Relaxed structures: Fm-3m NaCl(100) on C2/c Ba2ZnO3(001)

9 cells of NaCl(100) on 4 of Ba2ZnO3(001), with [01-1] along [010]; the film is strained by −1.5% and −3.8% in the plane and +1.2% along its normal. The learned potential PET-MAD placed the film on the substrate, for up to three pairs of terminations. DFT then relaxed up to 6 Å on each side of the interface, with the rest of the substrate held and the rest of the film rigid, and the same atoms of each slab alone.

The interface (48 Ba, 63 Cl, 63 Na, 72 O and 24 Zn atoms), relaxed in r2SCAN+rVV10:
270
Lattice="0 11.3282 0 -11.6056 0 0 0 0 50.4" pbc="T T F"
O -10.901 4.355 6.594
O -5.098 4.355 6.594
O -7.999 10.02 6.594
O -2.196 10.02 6.594
Ba -8.427 4.28 6.909
Ba -2.624 4.28 6.909
Ba -11.329 9.944 6.909
Ba -5.526 9.944 6.909
O -8.69 1.947 7.758
O -2.887 1.947 7.758
O -11.592 7.611 7.758
O -5.789 7.611 7.758
Zn -8.353 0.021 7.927
Zn -2.55 0.021 7.927
Zn -11.254 5.685 7.927
Zn -5.451 5.685 7.927
Ba -11.277 2.322 7.969
Ba -5.474 2.322 7.969
Ba -8.376 7.986 7.969
Ba -2.573 7.986 7.969
O -6.741 4.572 9.086
O -0.938 4.572 9.086
O -9.6 5.615 9.053
O -3.797 5.615 9.053
O -9.642 10.236 9.086
O -3.84 10.236 9.086
O -6.698 11.279 9.053
O -0.895 11.279 9.053
Zn -8.001 5.649 10.171
Zn -2.198 5.649 10.171
Zn -10.902 11.313 10.171
Zn -5.099 11.313 10.171
Ba -8.02 2.306 10.356
Ba -2.217 2.306 10.356
Ba -10.921 7.97 10.356
Ba -5.118 7.97 10.356
O -10.65 1.919 10.569
O -4.847 1.919 10.569
O -7.749 7.583 10.569
O -1.946 7.583 10.569
Ba -10.914 4.479 11.278
Ba -5.111 4.479 11.278
Ba -8.013 10.143 11.278
Ba -2.21 10.143 11.278
O -8.167 4.546 11.813
O -2.364 4.546 11.813
O -11.068 10.21 11.813
O -5.266 10.21 11.813
O -7.858 1.118 12.675
O -2.055 1.118 12.675
O -10.759 6.782 12.675
O -4.957 6.782 12.675
Ba -10.905 1.177 13.187
Ba -5.103 1.177 13.187
Ba -8.004 6.841 13.187
Ba -2.201 6.841 13.187
O -11.204 3.725 13.91
O -5.401 3.725 13.91
O -8.303 9.389 13.91
O -2.5 9.389 13.91
Ba -8.001 3.339 14.158
Ba -2.198 3.339 14.158
Ba -10.902 9.003 14.158
Ba -5.099 9.003 14.158
Zn -10.913 5.641 14.291
Zn -5.11 5.641 14.291
Zn -8.012 11.305 14.291
Zn -2.209 11.305 14.291
O -9.273 1.077 15.378
O -3.471 1.077 15.378
O -9.273 5.631 15.378
O -3.471 5.631 15.378
O -6.372 6.741 15.378
O -0.569 6.741 15.378
O -6.372 11.295 15.378
O -0.569 11.295 15.378
Zn -7.634 5.641 16.464
Zn -1.831 5.641 16.464
Zn -10.535 11.305 16.464
Zn -4.733 11.305 16.464
Ba -10.546 3.339 16.597
Ba -4.743 3.339 16.597
Ba -7.645 9.003 16.597
Ba -1.842 9.003 16.597
O -7.343 3.725 16.845
O -1.54 3.725 16.845
O -10.244 9.389 16.845
O -4.442 9.389 16.845
Ba -7.642 1.177 17.568
Ba -1.839 1.177 17.568
Ba -10.543 6.841 17.568
Ba -4.74 6.841 17.568
O -10.689 1.118 18.08
O -4.886 1.118 18.08
O -7.787 6.782 18.08
O -1.985 6.782 18.08
O -10.38 4.546 18.942
O -4.577 4.546 18.942
O -7.478 10.21 18.942
O -1.676 10.21 18.942
Ba -7.624 4.487 19.45
Ba -1.819 4.496 19.469
Ba -10.572 10.145 19.463
Ba -4.739 10.166 19.489
O -2.079 1.931 20.204
O -7.935 1.95 20.176
O -10.779 7.556 20.21
O -4.981 7.62 20.161
Ba -7.637 7.988 20.349
Ba -10.532 2.306 20.419
Ba -4.695 2.308 20.39
Ba -1.866 7.963 20.405
Zn -7.664 0.017 20.546
Zn -4.73 5.693 20.549
Zn -10.537 5.619 20.593
Zn -1.867 11.322 20.607
O -5.994 4.565 21.577
O -3.1 5.653 21.629
O -8.965 10.281 21.598
O -6.06 0.059 21.654
O -0.172 4.548 21.729
O -3.126 10.264 21.735
O -0.28 0.013 21.767
O -8.96 5.505 21.764
Ba -7.237 2.322 22.739
Zn -7.236 5.719 22.749
Zn -10.207 0.035 22.827
Ba -1.496 2.367 22.816
Zn -1.48 5.721 22.813
O -6.969 7.639 22.844
Ba -10.193 7.865 22.788
Ba -4.419 8.025 22.849
Zn -4.472 0.039 22.897
O -1.138 7.645 22.943
O -4.069 1.955 23.008
O -9.825 1.946 23.075
Ba -4.388 4.344 23.736
Ba -7.458 9.946 23.723
Ba -1.38 9.962 23.815
Ba -10.017 4.257 23.888
O -7.306 4.451 24.189
O -1.875 4.464 24.205
O -10.421 9.969 24.15
O -4.985 10.046 24.204
Na -6.629 5.46 26.122
Cl -4.179 7.257 26.112
Na -2.062 5.459 26.203
Cl -8.26 7.587 26.254
Na -10.15 9.548 26.35
Na -5.701 9.477 26.374
Cl -0.399 7.55 26.73
Cl -7.955 11.248 26.69
Cl -0.589 11.306 26.797
Cl -0.157 3.682 26.911
Cl -4.348 3.802 26.89
Na -10.042 1.623 26.961
Na -2.322 2.041 27.046
Cl -4.096 0.075 27.106
Na -6.159 1.867 27.065
Cl -8.299 3.626 27.084
Na -2.463 9.247 27.15
Na -10.02 5.764 27.22
Cl -2.29 5.602 29.648
Cl -6.117 9.339 29.571
Cl -10.052 9.373 29.578
Na -8.075 11.204 29.621
Cl -10.052 1.751 29.744
Na -0.343 3.719 29.711
Na -4.271 3.765 29.679
Cl -6.237 5.611 29.686
Na -4.274 7.389 29.729
Na -8.082 7.541 29.664
Na -0.385 7.494 29.658
Na -0.41 11.239 29.681
Cl -6.19 1.819 29.786
Cl -2.296 1.865 29.781
Na -8.131 3.695 29.768
Cl -10.034 5.649 29.827
Cl -2.346 9.326 29.786
Na -4.241 11.284 29.775
Na -10.048 1.818 32.531
Na -6.18 1.818 32.531
Na -2.311 1.818 32.531
Cl -8.114 3.706 32.531
Cl -4.246 3.706 32.531
Cl -0.377 3.706 32.531
Na -10.048 5.594 32.531
Na -6.18 5.594 32.531
Na -2.311 5.594 32.531
Cl -8.114 7.482 32.531
Cl -4.246 7.482 32.531
Cl -0.377 7.482 32.531
Na -10.048 9.37 32.531
Na -6.18 9.37 32.531
Na -2.311 9.37 32.531
Cl -8.114 11.258 32.531
Cl -4.246 11.258 32.531
Cl -0.377 11.258 32.531
Cl -10.048 1.818 35.341
Cl -6.18 1.818 35.341
Cl -2.311 1.818 35.341
Na -8.114 3.706 35.341
Na -4.246 3.706 35.341
Na -0.377 3.706 35.341
Cl -10.048 5.594 35.341
Cl -6.18 5.594 35.341
Cl -2.311 5.594 35.341
Na -8.114 7.482 35.341
Na -4.246 7.482 35.341
Na -0.377 7.482 35.341
Cl -10.048 9.37 35.341
Cl -6.18 9.37 35.341
Cl -2.311 9.37 35.341
Na -8.114 11.258 35.341
Na -4.246 11.258 35.341
Na -0.377 11.258 35.341
Na -10.048 1.818 38.151
Na -6.18 1.818 38.151
Na -2.311 1.818 38.151
Cl -8.114 3.706 38.151
Cl -4.246 3.706 38.151
Cl -0.377 3.706 38.151
Na -10.048 5.594 38.151
Na -6.18 5.594 38.151
Na -2.311 5.594 38.151
Cl -8.114 7.482 38.151
Cl -4.246 7.482 38.151
Cl -0.377 7.482 38.151
Na -10.048 9.37 38.151
Na -6.18 9.37 38.151
Na -2.311 9.37 38.151
Cl -8.114 11.258 38.151
Cl -4.246 11.258 38.151
Cl -0.377 11.258 38.151
Cl -10.043 1.819 40.946
Cl -6.175 1.819 40.946
Cl -2.306 1.819 40.946
Cl -10.043 5.595 40.946
Cl -6.175 5.595 40.946
Cl -2.306 5.595 40.946
Cl -10.043 9.371 40.946
Cl -6.175 9.371 40.946
Cl -2.306 9.371 40.946
Na -8.105 3.711 40.977
Na -4.236 3.711 40.977
Na -0.368 3.711 40.977
Na -8.105 7.487 40.977
Na -4.236 7.487 40.977
Na -0.368 7.487 40.977
Na -8.105 11.263 40.977
Na -4.236 11.263 40.977
Na -0.368 11.263 40.977
Na -10.045 1.818 43.71
Na -6.177 1.818 43.71
Na -2.308 1.818 43.71
Na -10.045 5.594 43.71
Na -6.177 5.594 43.71
Na -2.308 5.594 43.71
Na -10.045 9.37 43.71
Na -6.177 9.37 43.71
Na -2.308 9.37 43.71
Cl -8.111 3.705 43.826
Cl -4.242 3.705 43.826
Cl -0.374 3.705 43.826
Cl -8.111 7.481 43.826
Cl -4.242 7.481 43.826
Cl -0.374 7.481 43.826
Cl -8.111 11.257 43.826
Cl -4.242 11.257 43.826
Cl -0.374 11.257 43.826

The strained slab of Fm-3m NaCl(100) alone (63 Cl and 63 Na atoms), relaxed in r2SCAN+rVV10:
126
Lattice="0 11.3282 0 -11.6056 0 0 0 0 30.24" pbc="T T F"
Cl -8.114 3.694 6.642
Cl -4.245 3.693 6.643
Cl -0.376 3.693 6.64
Cl -8.113 7.47 6.643
Cl -4.243 7.469 6.641
Cl -0.375 7.469 6.639
Cl -8.114 11.245 6.641
Cl -4.245 11.246 6.638
Cl -0.376 11.246 6.642
Na -10.048 1.805 6.762
Na -6.18 1.807 6.756
Na -2.309 1.807 6.758
Na -10.047 5.582 6.76
Na -6.178 5.583 6.763
Na -2.311 5.58 6.759
Na -10.048 9.359 6.759
Na -6.178 9.357 6.759
Na -2.31 9.359 6.76
Cl -10.047 1.804 9.513
Cl -6.181 1.807 9.514
Cl -2.311 1.808 9.511
Na -8.117 3.695 9.476
Na -4.247 3.695 9.473
Na -0.376 3.695 9.475
Cl -10.049 5.58 9.514
Cl -6.18 5.583 9.516
Cl -2.311 5.583 9.514
Na -8.115 7.472 9.48
Na -4.245 7.472 9.482
Na -0.378 7.469 9.475
Cl -10.05 9.356 9.514
Cl -6.178 9.358 9.512
Cl -2.31 9.359 9.513
Na -8.115 11.246 9.473
Na -4.246 11.247 9.47
Na -0.377 11.248 9.473
Na -10.049 1.808 12.307
Na -6.181 1.808 12.307
Na -2.312 1.808 12.307
Cl -8.115 3.696 12.307
Cl -4.247 3.696 12.307
Cl -0.378 3.696 12.307
Na -10.049 5.585 12.307
Na -6.181 5.585 12.307
Na -2.312 5.585 12.307
Cl -8.115 7.473 12.307
Cl -4.247 7.473 12.307
Cl -0.378 7.473 12.307
Na -10.049 9.361 12.307
Na -6.181 9.361 12.307
Na -2.312 9.361 12.307
Cl -8.115 11.249 12.307
Cl -4.247 11.249 12.307
Cl -0.378 11.249 12.307
Cl -10.049 1.808 15.117
Cl -6.181 1.808 15.117
Cl -2.312 1.808 15.117
Na -8.115 3.696 15.117
Na -4.247 3.696 15.117
Na -0.378 3.696 15.117
Cl -10.049 5.585 15.117
Cl -6.181 5.585 15.117
Cl -2.312 5.585 15.117
Na -8.115 7.473 15.117
Na -4.247 7.473 15.117
Na -0.378 7.473 15.117
Cl -10.049 9.361 15.117
Cl -6.181 9.361 15.117
Cl -2.312 9.361 15.117
Na -8.115 11.249 15.117
Na -4.247 11.249 15.117
Na -0.378 11.249 15.117
Na -10.049 1.808 17.927
Na -6.181 1.808 17.927
Na -2.312 1.808 17.927
Cl -8.115 3.696 17.927
Cl -4.247 3.696 17.927
Cl -0.378 3.696 17.927
Na -10.049 5.585 17.927
Na -6.181 5.585 17.927
Na -2.312 5.585 17.927
Cl -8.115 7.473 17.927
Cl -4.247 7.473 17.927
Cl -0.378 7.473 17.927
Na -10.049 9.361 17.927
Na -6.181 9.361 17.927
Na -2.312 9.361 17.927
Cl -8.115 11.249 17.927
Cl -4.247 11.249 17.927
Cl -0.378 11.249 17.927
Cl -10.044 1.81 20.722
Cl -6.176 1.81 20.722
Cl -2.307 1.81 20.722
Cl -10.044 5.586 20.722
Cl -6.176 5.586 20.722
Cl -2.307 5.586 20.722
Cl -10.044 9.362 20.722
Cl -6.176 9.362 20.722
Cl -2.307 9.362 20.722
Na -8.106 3.702 20.753
Na -4.237 3.702 20.753
Na -0.369 3.702 20.753
Na -8.106 7.478 20.753
Na -4.237 7.478 20.753
Na -0.369 7.478 20.753
Na -8.106 11.254 20.753
Na -4.237 11.254 20.753
Na -0.369 11.254 20.753
Na -10.046 1.808 23.486
Na -6.178 1.808 23.486
Na -2.309 1.808 23.486
Na -10.046 5.585 23.486
Na -6.178 5.585 23.486
Na -2.309 5.585 23.486
Na -10.046 9.361 23.486
Na -6.178 9.361 23.486
Na -2.309 9.361 23.486
Cl -8.112 3.696 23.602
Cl -4.243 3.696 23.602
Cl -0.374 3.696 23.602
Cl -8.112 7.472 23.602
Cl -4.243 7.472 23.602
Cl -0.374 7.472 23.602
Cl -8.112 11.248 23.602
Cl -4.243 11.248 23.602
Cl -0.374 11.248 23.602
